Relaxed surfaces of Sr5Ge3 (I4/mcm)

Miller indices refer to the conventional cell with roughly a = 8.1 Å, c = 15.6 Å. A slab's termination, or an adsorbate's site, needn't be the most stable one. Unless it was free, the lattice is the bulk crystal's, which may come from another functional.

A (112) slab (18 Ge and 30 Sr atoms), relaxed in r2SCAN:
48
Lattice="9.7844 0 0 0 11.5386 0 0 0 29.379" pbc="T T F"
Sr 6.866 11.483 8.049
Sr 8.503 7.967 8.451
Sr 3.215 6.556 8.729
Sr 2.843 10.742 8.784
Ge 5.518 8.799 8.948
Sr 7.638 3.28 9.633
Ge 4.781 1.591 9.892
Ge 9.507 0.01 10.015
Ge 4.674 4.137 10.15
Sr 1.696 2.86 10.259
Ge 9.734 5.769 10.272
Ge 3.912 8.683 11.039
Sr 6.4 6.573 11.265
Sr 6.494 10.715 11.429
Sr 0.734 8.731 11.696
Sr 2.846 5.76 12.296
Sr 3.078 0.049 12.417
Sr 5.268 2.935 13.042
Sr 9.318 0.875 13.343
Sr 9.26 4.983 13.447
Ge 2.073 2.894 13.632
Sr 4.271 8.62 14.312
Ge 6.172 0.025 14.69
Ge 6.172 5.824 14.69
Ge 1.28 7.396 14.69
Ge 1.28 10.009 14.69
Sr 8.073 8.62 15.067
Ge 0.487 2.894 15.747
Sr 3.085 4.983 15.932
Sr 3.026 0.875 16.036
Sr 7.076 2.935 16.337
Sr 9.266 0.049 16.962
Sr 9.498 5.76 17.083
Sr 1.825 8.731 17.683
Sr 5.85 10.715 17.95
Sr 5.944 6.573 18.114
Ge 8.432 8.683 18.34
Sr 0.864 2.86 19.12
Ge 2.611 5.769 19.107
Ge 7.67 4.137 19.229
Ge 2.837 0.01 19.364
Ge 7.563 1.591 19.487
Sr 4.706 3.28 19.746
Ge 6.826 8.799 20.431
Sr 9.129 6.556 20.65
Sr 9.501 10.742 20.595
Sr 3.841 7.967 20.928
Sr 5.478 11.483 21.33

A (112) slab (18 Ge and 30 Sr atoms), relaxed in r2SCAN with the first 16 atoms held:
48
Lattice="9.7844 0 0 0 11.5386 0 0 0 28.7366" pbc="T T F"
Sr 6.383 0 12.36
Sr 6.383 5.769 12.36
Sr 8.64 8.654 13.002
Sr 2.903 6.581 13.391
Sr 2.903 10.727 13.391
Ge 5.451 8.654 13.636
Sr 7.682 2.885 14.314
Ge 9.574 0 14.69
Ge 4.682 1.58 14.69
Ge 4.682 4.189 14.69
Ge 9.574 5.769 14.69
Sr 1.681 2.885 15.065
Ge 3.913 8.654 15.743
Sr 6.46 6.581 15.988
Sr 6.46 10.727 15.988
Sr 0.724 8.654 16.377
Sr 0.258 5.788 7.858
Sr 0.258 11.52 7.858
Sr 2.437 2.885 8.642
Sr 6.23 0.826 8.753
Ge 8.956 2.885 8.842
Sr 6.23 4.944 8.753
Ge 8.145 7.33 9.905
Ge 8.145 9.978 9.905
Ge 3.101 0.024 10.035
Ge 3.101 5.746 10.035
Sr 1.34 8.654 10.036
Sr 5.138 8.654 10.237
Ge 7.287 2.885 10.981
Sr 0.055 0.837 11.396
Sr 0.055 4.933 11.396
Sr 4.133 2.885 11.809
Sr 2.998 -0.001 17.033
Sr 2.998 5.77 17.033
Sr 5.229 2.885 17.646
Sr 9.258 0.746 18.326
Ge 2.043 2.885 18.343
Sr 9.258 5.024 18.326
Sr 4.404 8.654 19.064
Ge 6.092 0.089 19.211
Ge 6.092 5.68 19.211
Ge 1.373 7.418 19.319
Ge 1.373 9.89 19.319
Sr 8.264 8.654 19.986
Ge 0.624 2.885 20.483
Sr 3.037 0.757 20.631
Sr 3.037 5.012 20.631
Sr 7.261 2.885 20.878

A (001) slab (12 Ge and 20 Sr atoms), relaxed in r2SCAN:
32
Lattice="8.1591 0 0 0 8.1591 0 0 0 31.2051" pbc="T T F"
Ge 0 0 8.441
Sr 2.544 1.398 9.417
Sr 6.761 2.544 9.417
Sr 1.398 5.615 9.417
Sr 5.615 6.761 9.417
Ge 4.958 0.95 11.645
Ge 0.95 3.201 11.645
Ge 7.209 4.958 11.645
Ge 3.201 7.209 11.645
Sr 0 0 11.688
Sr 4.08 4.08 11.816
Sr 2.61 1.448 13.884
Sr 6.711 2.61 13.884
Sr 1.448 5.549 13.884
Sr 5.549 6.711 13.884
Ge 0 0 15.648
Ge 4.08 4.08 15.557
Sr 5.527 1.47 17.321
Sr 1.47 2.632 17.321
Sr 6.689 5.527 17.321
Sr 2.632 6.689 17.321
Sr 0 0 19.389
Sr 4.08 4.08 19.517
Ge 3.13 0.879 19.56
Ge 7.28 3.13 19.56
Ge 0.879 5.029 19.56
Ge 5.029 7.28 19.56
Sr 5.477 1.536 21.788
Sr 1.536 2.682 21.788
Sr 6.624 5.477 21.788
Sr 2.682 6.624 21.788
Ge 4.08 4.08 22.764

A (102) slab (24 Ge and 40 Sr atoms), relaxed in r2SCAN:
64
Lattice="8.1591 0 0 0 22.7174 0 0 0 25.1981" pbc="T T F"
Sr 6.941 0.269 7.761
Sr 1.218 11.628 7.761
Ge 7.186 3.556 7.921
Ge 0.973 14.915 7.921
Sr 5.932 6.437 8.08
Sr 2.227 17.796 8.08
Sr 4.132 3.021 8.443
Sr 4.027 14.379 8.443
Sr 5.605 10.763 8.623
Sr 2.554 22.121 8.623
Sr 1.329 5.59 8.802
Ge 8.077 8.679 8.752
Sr 6.83 16.948 8.802
Ge 0.082 20.038 8.752
Ge 1.004 2.274 8.918
Ge 7.155 13.633 8.918
Ge 5.018 0.646 10.394
Ge 3.141 12.004 10.394
Sr 2.621 8.714 10.582
Sr 5.538 20.073 10.582
Sr 6.762 3.403 11.032
Ge 4.05 5.595 10.967
Sr 1.397 14.761 11.032
Ge 4.109 16.954 10.967
Sr 8.124 11.216 11.141
Sr 0.035 22.575 11.141
Sr 6.659 7.902 11.519
Sr 1.5 19.261 11.519
Sr 2.623 2.552 11.746
Sr 5.536 13.91 11.746
Ge 4.965 10.68 11.768
Ge 3.194 22.039 11.768
Ge 0.885 9.107 13.43
Ge 7.274 20.466 13.43
Sr 1.456 5.877 13.452
Sr 6.703 17.235 13.452
Sr 5.58 0.526 13.679
Sr 2.579 11.885 13.679
Sr 4.045 8.571 14.057
Sr 4.114 19.93 14.057
Ge 0.03 2.833 14.231
Sr 5.477 5.026 14.166
Ge 8.129 14.192 14.231
Sr 2.682 16.384 14.166
Sr 6.7 11.073 14.616
Sr 1.459 22.432 14.616
Ge 7.221 7.783 14.804
Ge 0.938 19.141 14.804
Ge 3.076 6.154 16.28
Ge 5.083 17.513 16.28
Sr 2.75 2.839 16.396
Ge 3.998 11.108 16.446
Sr 5.409 14.197 16.396
Ge 4.161 22.467 16.446
Sr 1.525 9.024 16.575
Sr 6.634 20.383 16.575
Sr 8.107 5.408 16.755
Sr 0.053 16.766 16.755
Sr 6.307 1.991 17.118
Sr 1.852 13.35 17.118
Ge 5.053 4.872 17.277
Ge 3.106 16.231 17.277
Sr 5.298 8.159 17.437
Sr 2.861 19.518 17.437

A (213) slab (24 Ge and 40 Sr atoms), relaxed in r2SCAN with the first 31 atoms held:
64
Lattice="9.7844 0 0 3.4018 17.9242 0 0 0 28.8283" pbc="T T F"
Sr 6.46 4.201 12.129
Ge 9.574 9.325 12.164
Ge 3.913 6.266 12.432
Ge 4.682 10.851 12.575
Sr 7.682 12.208 12.552
Sr 12.688 16.018 12.622
Sr 5.238 0.196 12.785
Sr 2.981 3.148 12.914
Sr 10.508 6.101 13.044
Sr 6.46 8.203 13.207
Sr 11.466 12.013 13.277
Ge 4.682 13.37 13.253
Ge 2.049 0.031 13.397
Sr 9.286 2.096 13.699
Ge 9.574 14.896 13.664
Sr 2.981 8.719 14.414
Sr 6.46 15.343 15.129
Ge 6.172 2.543 15.164
Ge 3.913 17.407 15.431
Ge 1.28 4.068 15.575
Sr 4.28 5.426 15.551
Sr 9.286 9.235 15.621
Sr 5.238 11.338 15.784
Sr 2.981 14.29 15.914
Sr 10.508 17.243 16.044
Sr 3.058 1.421 16.207
Sr 8.064 5.23 16.277
Ge 1.28 6.588 16.253
Ge 11.833 11.173 16.396
Ge 6.172 8.114 16.664
Sr 9.286 13.238 16.699
Sr 6.075 15.701 7.877
Sr 6.687 4.304 8.638
Sr 7.608 0.675 9.355
Ge 7.192 13.228 9.431
Ge 3.282 16.162 9.504
Ge 8.029 17.635 9.608
Sr 2.873 4.872 9.666
Sr 6.829 10.183 9.823
Sr 9.861 14.95 9.869
Ge 4.751 2.246 10.086
Sr 8.764 6.99 10.085
Sr 4.146 13.075 10.101
Sr 1.656 0.908 10.181
Ge 5.553 6.83 10.285
Ge 9.49 3.866 10.631
Sr 2.934 8.85 10.77
Sr 6.459 15.516 11.488
Sr 9.258 1.92 17.356
Ge 6.03 13.715 17.946
Sr 3.109 8.586 18.048
Ge 10.264 10.482 18.436
Ge 11.067 15.301 18.525
Sr 4.35 16.515 18.605
Sr 1.792 4.376 18.72
Sr 8.767 7.362 18.925
Sr 5.845 2.403 19.046
Sr 7.268 11.074 19.046
Sr 2.817 12.599 19.175
Ge 2.735 1.212 19.33
Ge 11.135 17.658 19.264
Ge 8.539 4.215 19.401
Sr 8.145 16.346 19.419
Sr 9.748 1.73 20.94

A (112) slab (12 Ge and 20 Sr atoms), relaxed in RPBE with the first 10 atoms held:
32
Lattice="9.9897 0 0 0 11.7101 0 0 0 24.8879" pbc="T T F"
Ge 7.494 2.928 11.15
Sr 0.123 0.841 11.402
Sr 0.123 5.014 11.402
Sr 4.226 2.928 11.795
Sr 6.558 0 12.444
Sr 6.558 5.855 12.444
Sr 8.89 8.783 13.093
Sr 3.003 6.696 13.486
Sr 3.003 10.869 13.486
Ge 5.622 8.783 13.738
Sr 0.466 0.058 7.96
Sr 2.235 3.561 8.498
Sr 6.397 0.857 8.788
Sr 6.752 5.042 8.786
Ge 9.112 2.815 8.932
Sr 1.307 8.409 9.7
Ge 8.368 10.085 9.86
Ge 3.207 0.019 9.998
Ge 8.279 7.487 10.193
Ge 3.469 5.855 10.317
Sr 5.245 8.78 10.287
Ge 9.647 0 14.571
Sr 7.871 2.924 14.601
Ge 4.837 1.632 14.695
Ge 9.909 5.874 14.89
Ge 4.748 4.23 15.028
Sr 1.819 2.554 15.188
Ge 4.004 8.67 15.956
Sr 6.719 6.712 16.1
Sr 6.365 10.897 16.102
Sr 0.892 9.416 16.389
Sr 2.661 5.913 16.928

A (112) slab with C added as an adsorbate (1 C, 12 Ge and 20 Sr atoms), relaxed in RPBE with the first 21 atoms held:
33
Lattice="9.9897 0 0 0 11.7101 0 0 0 24.8879" pbc="T T F"
Sr 0.466 0.058 6.71
Sr 2.235 3.561 7.248
Sr 6.397 0.857 7.538
Sr 6.752 5.042 7.536
Ge 9.112 2.815 7.682
Sr 1.307 8.409 8.45
Ge 8.368 10.085 8.61
Ge 3.207 0.019 8.748
Ge 8.279 7.487 8.943
Sr 5.245 8.78 9.037
Ge 3.469 5.855 9.067
Ge 7.494 2.928 9.9
Sr 0.123 0.841 10.152
Sr 0.123 5.014 10.152
Sr 4.226 2.928 10.545
Sr 6.558 0 11.194
Sr 6.558 5.855 11.194
Sr 8.89 8.783 11.843
Sr 3.003 6.696 12.236
Sr 3.003 10.869 12.236
Ge 5.622 8.783 12.488
Ge 9.627 0.081 13.335
Sr 7.971 2.927 13.279
Ge 9.669 5.741 13.291
Ge 4.661 1.497 13.604
Ge 4.953 4.008 13.723
Sr 1.886 3.165 14.009
C 3.623 5.183 14.391
Ge 3.961 9.085 14.717
Sr 6.579 10.925 14.815
Sr 6.001 6.691 14.898
Sr 1.86 6.677 15.522
Sr 1.71 11.034 15.56

A (112) slab with C added as an adsorbate (1 C, 12 Ge and 20 Sr atoms), relaxed in RPBE with the first 21 atoms held:
33
Lattice="9.9897 0 0 0 11.7101 0 0 0 24.8879" pbc="T T F"
Sr 0.466 0.058 6.71
Sr 2.235 3.561 7.248
Sr 6.397 0.857 7.538
Sr 6.752 5.042 7.536
Ge 9.112 2.815 7.682
Sr 1.307 8.409 8.45
Ge 8.368 10.085 8.61
Ge 3.207 0.019 8.748
Ge 8.279 7.487 8.943
Sr 5.245 8.78 9.037
Ge 3.469 5.855 9.067
Ge 7.494 2.928 9.9
Sr 0.123 0.841 10.152
Sr 0.123 5.014 10.152
Sr 4.226 2.928 10.545
Sr 6.558 0 11.194
Sr 6.558 5.855 11.194
Sr 8.89 8.783 11.843
Sr 3.003 6.696 12.236
Sr 3.003 10.869 12.236
Ge 5.622 8.783 12.488
Sr 8.175 2.967 13.346
Ge 9.671 11.696 13.294
Ge 5.017 1.692 13.437
Ge 9.604 6.122 13.489
Ge 4.82 4.228 13.772
C 0.668 4.584 13.804
Sr 1.941 2.357 14.042
Ge 3.891 8.728 14.68
Sr 6.407 10.889 14.844
Sr 6.457 6.774 14.915
Sr 0.84 9.525 15.217
Sr 2.312 5.764 15.537

A (112) slab with C added as an adsorbate (1 C, 12 Ge and 20 Sr atoms), relaxed in RPBE with the first 21 atoms held:
33
Lattice="9.9897 0 0 0 11.7101 0 0 0 24.8879" pbc="T T F"
Sr 0.466 0.058 6.71
Sr 2.235 3.561 7.248
Sr 6.397 0.857 7.538
Sr 6.752 5.042 7.536
Ge 9.112 2.815 7.682
Sr 1.307 8.409 8.45
Ge 8.368 10.085 8.61
Ge 3.207 0.019 8.748
Ge 8.279 7.487 8.943
Sr 5.245 8.78 9.037
Ge 3.469 5.855 9.067
Ge 7.494 2.928 9.9
Sr 0.123 0.841 10.152
Sr 0.123 5.014 10.152
Sr 4.226 2.928 10.545
Sr 6.558 0 11.194
Sr 6.558 5.855 11.194
Sr 8.89 8.783 11.843
Sr 3.003 6.696 12.236
Sr 3.003 10.869 12.236
Ge 5.622 8.783 12.488
Ge 9.57 0.08 13.289
Sr 7.85 2.899 13.315
Ge 4.818 1.651 13.459
Ge 9.678 5.611 13.478
Ge 4.662 4.234 13.78
Sr 1.782 2.461 14.023
C 0.498 7.275 13.95
Ge 4.066 8.751 14.728
Sr 6.539 6.73 14.871
Sr 6.423 10.951 14.864
Sr 0.914 9.528 15.083
Sr 2.319 6.082 15.56

A (112) slab (12 Ge and 20 Sr atoms), relaxed in RPBE with the first 21 atoms held:
32
Lattice="9.9897 0 0 0 11.7101 0 0 0 24.8879" pbc="T T F"
Sr 0.466 0.058 6.71
Sr 2.235 3.561 7.248
Sr 6.397 0.857 7.538
Sr 6.752 5.042 7.536
Ge 9.112 2.815 7.682
Sr 1.307 8.409 8.45
Ge 8.368 10.085 8.61
Ge 3.207 0.019 8.748
Ge 8.279 7.487 8.943
Sr 5.245 8.78 9.037
Ge 3.469 5.855 9.067
Ge 7.494 2.928 9.9
Sr 0.123 0.841 10.152
Sr 0.123 5.014 10.152
Sr 4.226 2.928 10.545
Sr 6.558 0 11.194
Sr 6.558 5.855 11.194
Sr 8.89 8.783 11.843
Sr 3.003 6.696 12.236
Sr 3.003 10.869 12.236
Ge 5.622 8.783 12.488
Sr 7.882 2.931 13.348
Ge 9.664 5.838 13.347
Ge 4.855 4.2 13.474
Ge 9.912 11.663 13.602
Ge 4.754 1.597 13.732
Sr 1.831 3.312 13.935
Ge 4.012 8.916 14.708
Sr 6.732 10.846 14.846
Sr 6.371 6.667 14.853
Sr 0.902 8.133 15.147
Sr 2.656 11.649 15.67
